Relaxed structures from a DFT study of As on Si's site at the 90° Shockley partial in Si (Fd-3m)

They can include metastable forms and reference structures, such as a clean host or a free molecule. Learned potentials proposed many of the starting structures, and made any amorphous part.

The defect in the dipole's cell (AsSi575, net moment 1 μB), relaxed in r2SCAN:
576
Lattice="18.8602 -18.9094 0.0129 21.0645 18.9094 -0.0214 0 0 15.3992" pbc="T T T"
Si 19.642 -16.152 0.034
Si 21.829 -15.355 0.028
Si 15.081 -12.982 0.025
Si 21.734 -13 0.017
Si 17.3 -12.195 0.023
Si 23.917 -12.179 0.01
Si 10.55 -9.863 0.023
Si 17.263 -9.831 0.014
Si 19.487 -9.051 0.008
Si 19.511 -6.691 0.003
Si 8.256 -5.886 0.016
Si 15.068 -5.891 0.004
Si 8.181 -3.513 0.005
Si 15.165 -3.526 -0.001
Si 3.673 -2.762 0.032
Si 17.737 -0.402 0.002
Si 7.342 2.787 0.004
Si 20.264 2.751 -0.006
Si 34.029 2.753 0.035
Si 13.748 2.896 0.011
Si 22.518 3.541 -0.009
Si 15.956 3.61 -0.001
Si 36.243 3.563 0.018
Si 29.385 5.779 0.038
Si 16.016 5.946 0.003
Si 22.622 5.9 -0.004
Si 31.62 6.645 0.015
Si 18.226 6.718 -0.002
Si 24.87 6.668 -0.001
Si 24.895 9.036 0.004
Si 18.243 9.066 0.007
Si 13.841 9.836 0.017
Si 27.132 9.816 0.019
Si 20.452 9.853 0.001
Si 13.809 12.172 0.047
Si 20.413 12.21 0.008
Si 27.102 12.195 0.009
Si 15.99 12.99 0.022
Si 22.625 12.993 0.005
Si 22.528 15.352 0.011
Si 18.071 16.154 0.028
Si 34.757 -3.568 0.052
Si 30.448 -2.902 0.135
Si 3.348 -0.402 0.095
Si 36.61 -0.398 0.057
Si 1.083 0.396 0.052
Si 7.63 0.425 0.078
Si 34.353 0.394 0.078
Si 29.386 3.357 0.07
Si 13.349 0.614 0.257
As 29.972 -0.563 0.404
Si 11.136 0.616 1.254
Si 27.621 -0.596 1.696
Si 11.716 -3.423 1.807
Si 23.309 0.39 1.841
Si 10.581 2.867 1.758
Si 18.426 -12.985 1.948
Si 25.025 -12.964 1.922
Si 20.631 -12.202 1.94
Si 13.914 -9.826 1.938
Si 20.59 -9.848 1.932
Si 27.184 -9.825 1.898
Si 22.795 -9.059 1.928
Si 29.405 -9.103 1.919
Si 16.149 -9.039 1.943
Si 29.392 -6.785 1.92
Si 16.172 -6.669 1.94
Si 22.81 -6.713 1.92
Si 9.433 -6.638 1.936
Si 25.021 -5.951 1.907
Si 18.417 -5.896 1.932
Si 11.684 -5.822 1.873
Si 25.083 -3.61 1.894
Si 18.517 -3.534 1.931
Si 27.296 -2.895 1.894
Si 14.054 -2.698 1.904
Si 20.767 -2.746 1.915
Si 21.04 -0.395 1.902
Si 23.63 2.736 1.902
Si 4.077 2.758 1.943
Si 16.97 2.76 1.928
Si 25.932 3.474 1.893
Si 6.229 3.604 1.909
Si 19.197 3.551 1.922
Si 12.715 3.731 1.915
Si 19.298 5.907 1.923
Si 25.999 5.852 1.91
Si 32.781 5.884 1.943
Si 12.737 6.038 1.923
Si 14.949 6.747 1.927
Si 21.525 6.698 1.92
Si 8.344 6.763 1.858
Si 28.274 9.012 1.94
Si 14.948 9.077 1.938
Si 21.554 9.058 1.927
Si 23.781 9.841 1.926
Si 17.146 9.861 1.93
Si 17.104 12.207 1.938
Si 23.751 12.207 1.932
Si 19.299 12.998 1.934
Si 25.976 13.002 1.933
Si 19.198 15.35 1.939
Si 21.388 16.145 1.934
Si 21.081 18.505 1.944
Si 16.332 -16.133 1.965
Si 18.533 -15.341 1.96
Si 13.943 -12.203 1.954
Si 9.432 -9.043 1.95
Si 31.573 -5.973 1.99
Si 4.829 -3.54 1.96
Si 33.669 -2.771 1.987
Si 7.052 -2.709 1.963
Si 14.528 -0.371 2.003
Si 33.297 -0.424 2.041
Si 4.478 0.411 2.015
Si 16.746 0.406 1.951
Si 37.714 0.416 1.95
Si 30.626 2.639 2.018
Si 32.853 3.51 1.962
Si 28.265 6.606 1.957
Si 31.529 -3.635 2.057
Si 6.791 -0.342 2.114
Si 31.012 0.297 2.365
Si 11.231 -0.341 3.462
Si 26.628 0.325 3.639
Si 9.471 3.68 3.694
Si 23.888 -9.856 3.85
Si 26.087 -9.077 3.83
Si 26.085 -6.751 3.834
Si 12.791 -6.625 3.83
Si 28.301 -6.052 3.841
Si 21.745 -5.9 3.845
Si 28.314 -3.748 3.826
Si 21.849 -3.544 3.835
Si 24.078 -2.758 3.818
Si 10.654 -2.648 3.755
Si 24.366 -0.408 3.756
Si 27.047 2.659 3.817
Si 13.688 2.784 3.821
Si 20.277 2.753 3.843
Si 22.532 3.539 3.827
Si 15.904 3.56 3.848
Si 22.633 5.902 3.838
Si 9.452 6.004 3.76
Si 18.208 6.697 3.846
Si 24.884 6.673 3.832
Si 11.645 6.77 3.846
Si 18.232 9.049 3.85
Si 24.912 9.051 3.844
Si 19.652 -16.144 3.887
Si 21.837 -15.344 3.88
Si 15.094 -12.978 3.878
Si 21.737 -12.993 3.867
Si 17.312 -12.193 3.875
Si 23.928 -12.198 3.857
Si 10.551 -9.862 3.874
Si 17.273 -9.831 3.865
Si 12.781 -9.022 3.855
Si 19.495 -9.05 3.858
Si 19.522 -6.691 3.852
Si 15.053 -5.863 3.864
Si 8.318 -5.805 3.87
Si 34.789 -3.575 3.89
Si 15.124 -3.487 3.866
Si 8.305 -3.39 3.861
Si 3.649 -2.769 3.877
Si 17.418 -2.737 3.857
Si 3.332 -0.408 3.885
Si 17.719 -0.387 3.912
Si 36.69 -0.393 3.884
Si 1.099 0.405 3.872
Si 13.43 0.427 3.895
Si 19.989 0.401 3.857
Si 34.458 0.414 3.874
Si 34.052 2.761 3.884
Si 7.297 2.89 3.86
Si 29.402 3.348 3.928
Si 36.261 3.571 3.873
Si 29.39 5.773 3.891
Si 15.993 5.913 3.85
Si 31.624 6.647 3.869
Si 11.639 9.09 3.85
Si 13.849 9.838 3.864
Si 20.443 9.842 3.852
Si 27.153 9.849 3.854
Si 13.826 12.168 3.887
Si 20.406 12.198 3.857
Si 27.144 12.244 3.852
Si 16.006 12.985 3.866
Si 22.615 12.984 3.855
Si 22.512 15.342 3.858
Si 18.099 16.153 3.868
Si 30.45 -2.889 4.008
Si 7.7 0.599 4.131
Si 30.025 -0.613 4.431
Si 9.905 0.605 5.127
Si 27.766 -0.591 5.431
Si 10.448 2.849 5.627
Si 25.108 -3.59 5.747
Si 11.704 -3.431 5.741
Si 27.325 -2.87 5.73
Si 23.338 0.394 5.708
Si 23.626 2.744 5.748
Si 25.913 3.496 5.729
Si 12.661 3.583 5.749
Si 8.358 6.744 5.71
Si 16.33 -16.138 5.825
Si 18.532 -15.344 5.817
Si 18.429 -12.986 5.803
Si 25.025 -12.948 5.796
Si 13.951 -12.195 5.799
Si 20.635 -12.199 5.795
Si 13.919 -9.821 5.78
Si 20.595 -9.843 5.786
Si 27.194 -9.833 5.751
Si 22.802 -9.052 5.774
Si 29.399 -9.069 5.784
Si 9.429 -9.045 5.796
Si 16.154 -9.04 5.786
Si 16.18 -6.673 5.778
Si 22.823 -6.704 5.77
Si 29.396 -6.747 5.788
Si 9.429 -6.644 5.793
Si 31.599 -5.996 5.836
Si 18.424 -5.899 5.775
Si 25.035 -5.931 5.757
Si 11.677 -5.828 5.767
Si 4.812 -3.557 5.792
Si 18.53 -3.541 5.768
Si 33.706 -2.78 5.812
Si 7.021 -2.711 5.779
Si 14.013 -2.691 5.814
Si 20.781 -2.746 5.759
Si 21.085 -0.398 5.756
Si 33.477 -0.411 5.805
Si 4.312 0.404 5.84
Si 16.586 0.414 5.835
Si 37.767 0.416 5.8
Si 4.081 2.77 5.794
Si 16.956 2.757 5.775
Si 19.192 3.546 5.764
Si 32.877 3.521 5.818
Si 6.238 3.626 5.804
Si 12.706 5.928 5.755
Si 19.296 5.905 5.769
Si 25.99 5.868 5.755
Si 32.794 5.892 5.794
Si 28.249 6.634 5.785
Si 14.915 6.706 5.773
Si 21.526 6.689 5.764
Si 14.932 9.048 5.786
Si 28.266 9.028 5.778
Si 21.553 9.05 5.773
Si 17.139 9.832 5.775
Si 23.781 9.828 5.771
Si 17.109 12.176 5.778
Si 23.746 12.195 5.776
Si 19.3 12.989 5.784
Si 25.968 12.987 5.776
Si 19.208 15.345 5.79
Si 21.399 16.145 5.789
Si 21.144 18.514 5.799
Si 31.578 -3.674 5.885
Si 6.522 -0.376 5.892
Si 14.264 -0.331 5.941
Si 30.664 2.656 5.883
Si 31.272 0.346 6.164
Si 9.808 -0.375 7.314
Si 26.788 0.328 7.456
Si 10.401 -2.682 7.599
Si 24.461 -0.409 7.591
Si 27.038 2.685 7.639
Si 9.466 3.672 7.586
Si 9.443 5.994 7.636
Si 19.654 -16.147 7.743
Si 21.839 -15.346 7.733
Si 15.08 -12.987 7.73
Si 21.745 -12.989 7.72
Si 17.3 -12.195 7.727
Si 23.928 -12.161 7.712
Si 10.549 -9.86 7.724
Si 17.265 -9.83 7.716
Si 23.9 -9.819 7.702
Si 12.785 -9.047 7.705
Si 19.49 -9.047 7.71
Si 26.107 -9.039 7.675
Si 12.811 -6.662 7.678
Si 19.518 -6.687 7.704
Si 26.125 -6.699 7.683
Si 8.253 -5.885 7.716
Si 15.067 -5.891 7.704
Si 21.746 -5.898 7.694
Si 28.336 -5.933 7.702
Si 28.383 -3.587 7.7
Si 34.802 -3.626 7.712
Si 8.177 -3.512 7.706
Si 15.165 -3.525 7.698
Si 21.853 -3.539 7.686
Si 3.674 -2.764 7.736
Si 17.439 -2.75 7.692
Si 24.09 -2.75 7.668
Si 17.746 -0.401 7.694
Si 36.736 -0.405 7.725
Si 19.989 0.402 7.663
Si 34.528 0.377 7.712
Si 34.031 2.715 7.748
Si 7.341 2.787 7.705
Si 20.27 2.752 7.687
Si 13.748 2.895 7.709
Si 29.345 3.427 7.724
Si 22.526 3.537 7.677
Si 15.955 3.614 7.697
Si 36.238 3.559 7.732
Si 29.371 5.823 7.712
Si 22.625 5.897 7.689
Si 16.015 5.952 7.7
Si 31.613 6.65 7.71
Si 11.648 6.737 7.675
Si 18.226 6.72 7.696
Si 24.874 6.661 7.687
Si 24.895 9.032 7.697
Si 11.643 9.058 7.68
Si 18.242 9.068 7.705
Si 13.847 9.826 7.717
Si 27.131 9.813 7.707
Si 20.454 9.851 7.701
Si 13.823 12.157 7.749
Si 20.415 12.206 7.71
Si 27.1 12.193 7.704
Si 16.014 12.949 7.703
Si 22.626 12.99 7.707
Si 22.528 15.349 7.714
Si 18.1 16.138 7.716
Si 30.595 -2.858 7.843
Si 3.36 -0.402 7.811
Si 1.104 0.4 7.782
Si 7.623 0.424 7.781
Si 13.346 0.614 7.955
Si 31.143 -0.619 8.348
Si 11.135 0.615 8.952
Si 33.315 -0.601 9.446
Si 11.715 -3.423 9.506
Si 27.587 -0.43 9.512
Si 23.319 0.389 9.52
Si 10.582 2.866 9.457
Si 18.426 -12.987 9.649
Si 25.027 -12.963 9.622
Si 20.633 -12.197 9.641
Si 13.892 -9.858 9.636
Si 20.597 -9.841 9.631
Si 27.185 -9.825 9.596
Si 16.132 -9.058 9.642
Si 29.402 -9.102 9.613
Si 9.429 -9.041 9.649
Si 22.804 -9.043 9.627
Si 29.393 -6.783 9.613
Si 16.163 -6.682 9.638
Si 22.829 -6.693 9.618
Si 9.431 -6.637 9.636
Si 18.409 -5.903 9.628
Si 25.043 -5.912 9.606
Si 11.682 -5.822 9.572
Si 25.131 -3.56 9.598
Si 18.514 -3.539 9.625
Si 27.346 -2.789 9.62
Si 14.053 -2.698 9.602
Si 20.765 -2.748 9.607
Si 21.045 -0.396 9.586
Si 16.748 0.408 9.642
Si 23.625 2.737 9.596
Si 4.081 2.757 9.647
Si 16.973 2.763 9.624
Si 25.92 3.48 9.59
Si 6.231 3.604 9.61
Si 19.202 3.553 9.618
Si 12.716 3.728 9.614
Si 32.723 5.804 9.633
Si 19.299 5.91 9.622
Si 25.993 5.858 9.608
Si 12.739 6.034 9.621
Si 14.95 6.746 9.629
Si 21.528 6.695 9.618
Si 8.344 6.762 9.556
Si 28.267 9.022 9.636
Si 14.949 9.075 9.644
Si 21.554 9.056 9.628
Si 23.783 9.835 9.626
Si 17.148 9.857 9.634
Si 17.106 12.2 9.645
Si 23.75 12.202 9.634
Si 19.3 12.992 9.638
Si 25.976 12.995 9.635
Si 19.197 15.343 9.645
Si 21.386 16.142 9.64
Si 16.329 -16.144 9.67
Si 18.53 -15.344 9.664
Si 13.899 -12.25 9.65
Si 31.585 -6.021 9.71
Si 4.827 -3.545 9.664
Si 33.737 -2.892 9.656
Si 7.05 -2.711 9.666
Si 14.53 -0.37 9.698
Si 4.478 0.41 9.73
Si 37.699 0.404 9.682
Si 30.384 2.65 9.714
Si 32.736 3.389 9.65
Si 28.253 6.623 9.65
Si 21.074 18.501 9.667
Si 31.569 -3.701 9.771
Si 6.79 -0.344 9.822
Si 29.774 0.35 9.946
Si 11.235 -0.341 11.161
Si 26.494 0.356 11.416
Si 9.472 3.678 11.393
Si 23.885 -9.858 11.548
Si 26.084 -9.079 11.526
Si 26.08 -6.752 11.53
Si 19.512 -6.701 11.548
Si 12.788 -6.629 11.527
Si 28.294 -6.054 11.53
Si 21.735 -5.907 11.54
Si 28.311 -3.748 11.525
Si 21.834 -3.552 11.529
Si 24.058 -2.764 11.515
Si 10.655 -2.648 11.455
Si 24.276 -0.409 11.486
Si 36.53 -0.413 11.55
Si 34.201 0.334 11.491
Si 19.985 0.401 11.543
Si 13.691 2.784 11.52
Si 20.277 2.752 11.541
Si 22.533 3.538 11.529
Si 15.907 3.559 11.547
Si 22.634 5.902 11.539
Si 9.452 6.001 11.457
Si 18.209 6.699 11.55
Si 24.885 6.67 11.538
Si 11.646 6.764 11.541
Si 24.912 9.048 11.547
Si 11.638 9.081 11.542
Si 19.649 -16.149 11.588
Si 21.835 -15.347 11.58
Si 15.064 -13.011 11.571
Si 21.735 -12.996 11.566
Si 17.287 -12.214 11.57
Si 23.926 -12.2 11.555
Si 10.546 -9.87 11.569
Si 17.259 -9.848 11.561
Si 19.483 -9.061 11.555
Si 12.774 -9.029 11.552
Si 15.05 -5.867 11.561
Si 8.318 -5.807 11.57
Si 34.79 -3.598 11.617
Si 15.123 -3.489 11.563
Si 8.306 -3.392 11.561
Si 3.645 -2.773 11.581
Si 17.415 -2.738 11.552
Si 3.319 -0.412 11.598
Si 17.716 -0.388 11.603
Si 1.078 0.398 11.595
Si 13.434 0.427 11.593
Si 26.984 2.683 11.552
Si 33.981 2.706 11.556
Si 7.299 2.887 11.56
Si 36.208 3.532 11.557
Si 29.356 5.817 11.607
Si 15.995 5.912 11.552
Si 31.607 6.635 11.562
Si 18.23 9.053 11.559
Si 13.849 9.826 11.577
Si 20.442 9.841 11.555
Si 27.154 9.843 11.561
Si 13.823 12.152 11.614
Si 20.402 12.199 11.564
Si 27.145 12.239 11.556
Si 16.002 12.969 11.581
Si 22.613 12.982 11.558
Si 22.506 15.339 11.564
Si 18.086 16.152 11.571
Si 30.439 -2.874 11.681
Si 29.315 3.421 11.658
Si 7.707 0.598 11.832
Si 29.851 -0.624 12.112
Si 9.911 0.606 12.827
Si 27.651 -0.634 13.173
Si 10.451 2.85 13.327
Si 27.189 -9.841 13.446
Si 25.061 -3.62 13.445
Si 11.706 -3.432 13.439
Si 27.269 -2.923 13.425
Si 23.271 0.402 13.427
Si 12.663 3.584 13.448
Si 8.356 6.738 13.406
Si 16.302 -16.151 13.507
Si 18.51 -15.358 13.506
Si 18.413 -12.999 13.497
Si 25.022 -12.952 13.493
Si 13.938 -12.207 13.493
Si 20.621 -12.212 13.49
Si 20.582 -9.856 13.482
Si 13.912 -9.83 13.475
Si 22.788 -9.068 13.471
Si 29.398 -9.087 13.474
Si 9.429 -9.049 13.496
Si 16.147 -9.047 13.483
Si 29.385 -6.771 13.472
Si 16.175 -6.679 13.475
Si 22.801 -6.722 13.466
Si 9.431 -6.647 13.491
Si 25.009 -5.956 13.453
Si 31.571 -5.977 13.543
Si 18.418 -5.905 13.472
Si 11.677 -5.83 13.465
Si 4.814 -3.559 13.492
Si 18.521 -3.545 13.465
Si 20.768 -2.752 13.457
Si 33.665 -2.782 13.527
Si 7.022 -2.713 13.478
Si 14.015 -2.692 13.513
Si 21.041 -0.4 13.461
Si 33.328 -0.433 13.546
Si 4.319 0.403 13.537
Si 16.589 0.412 13.533
Si 37.628 0.392 13.49
Si 23.609 2.747 13.465
Si 4.081 2.767 13.492
Si 16.958 2.754 13.475
Si 19.194 3.543 13.465
Si 25.896 3.505 13.474
Si 32.849 3.508 13.501
Si 6.238 3.623 13.502
Si 12.706 5.929 13.455
Si 19.297 5.903 13.471
Si 25.984 5.874 13.475
Si 32.779 5.881 13.485
Si 28.245 6.634 13.521
Si 14.917 6.701 13.478
Si 21.527 6.688 13.466
Si 14.932 9.042 13.495
Si 21.554 9.049 13.475
Si 28.264 9.028 13.496
Si 17.134 9.84 13.487
Si 23.781 9.828 13.474
Si 17.097 12.19 13.502
Si 23.746 12.194 13.477
Si 19.29 12.998 13.489
Si 25.969 12.985 13.478
Si 19.19 15.356 13.5
Si 21.384 16.147 13.492
Si 21.057 18.507 13.494
Si 31.526 -3.641 13.585
Si 6.527 -0.378 13.591
Si 14.266 -0.331 13.64
Si 30.621 2.668 13.56
Si 31.106 0.342 13.784
Si 9.813 -0.375 15.012
Si 26.687 0.296 15.171
Si 10.404 -2.683 15.298
Si 24.391 -0.413 15.299
Si 9.467 3.673 15.285
Si 9.443 5.996 15.335
Si 23.881 -9.843 15.4
Si 26.085 -9.077 15.372
Si 12.787 -9.047 15.403
Si 26.081 -6.75 15.378
Si 12.812 -6.663 15.376
Si 28.294 -6.036 15.392
Si 21.736 -5.907 15.393
Si 28.294 -3.725 15.374
Si 21.834 -3.547 15.386
Si 17.439 -2.751 15.394
Si 24.062 -2.761 15.368
Si 19.976 0.401 15.378
Si 27.046 2.647 15.362
Si 11.647 6.738 15.374
Si 11.641 9.059 15.38
